Relaxed point defects in Sc2GeTe4 (R-3m)

Each is one defect in a periodic cell, named by the atoms that it adds and removes. Nearby atoms may have rearranged, and its site needn't be the most stable one. Unless it was free, the lattice is the bulk crystal's, which may come from another functional.

One Te vacancy (Ge9Sc18Te35), relaxed in r2SCAN+rVV10:
62
Lattice="6.2275 10.7864 0 -12.455 0 0 -20.7584 -9.5879 13.6464" pbc="T T T"
Ge -10.423 3.505 0.021
Ge -0.098 7.2 0.021
Ge -8.218 0.047 0.122
Ge -4.05 0.051 0.087
Ge -2.07 3.596 0.071
Ge -6.132 3.655 0.08
Ge 4.032 7.124 0.053
Te -6.27 1.177 1.729
Te -6.209 8.4 1.719
Te -10.378 1.212 1.772
Te -2.099 1.234 1.777
Te -8.292 4.8 1.762
Te -4.134 4.754 1.775
Te 0.008 4.796 1.767
Te -2.065 8.386 1.771
Te 2.088 8.396 1.764
Sc -10.37 -1.19 3.656
Sc -6.27 -1.209 3.666
Sc -14.589 -1.129 3.665
Sc -12.435 2.406 3.674
Sc -8.342 2.372 3.67
Sc -4.082 2.438 3.673
Sc -6.198 5.906 3.662
Sc -10.341 6.004 3.674
Sc -2.062 5.999 3.665
Te -14.471 -3.563 5.129
Te -18.662 -3.602 5.171
Te -10.385 -3.594 5.156
Te -16.645 0.012 5.181
Te -12.456 -0.005 5.163
Te -8.313 -0.002 5.203
Te -14.496 3.615 5.21
Te -10.376 3.613 5.198
Te -6.238 3.557 5.179
Te -18.661 -5.879 8.415
Te -20.651 -2.436 8.41
Te -14.514 -5.978 8.544
Te -16.59 -2.389 8.469
Te -18.665 1.205 8.549
Te -16.606 4.795 8.49
Te -12.442 -2.324 8.626
Te -14.463 1.173 8.626
Te -10.432 1.169 8.624
Sc -24.88 -4.783 10.043
Sc -20.779 -4.805 10.028
Sc -16.609 -4.765 10.024
Sc -22.628 -1.309 9.962
Sc -18.66 -1.219 10.023
Sc -20.76 2.399 10.049
Sc -16.583 2.419 10.043
Sc -12.448 2.629 9.964
Sc -14.616 -1.248 10.073
Te -29.083 -7.186 11.917
Te -24.899 -7.184 11.941
Te -20.718 -7.168 11.894
Te -22.794 -3.572 11.895
Te -18.658 -3.581 11.918
Te -20.766 -0.021 11.918
Te -26.96 -3.581 11.954
Te -16.581 0.016 11.954
Ge -25.23 -1.812 13.276
Ge -26.639 0.628 13.276
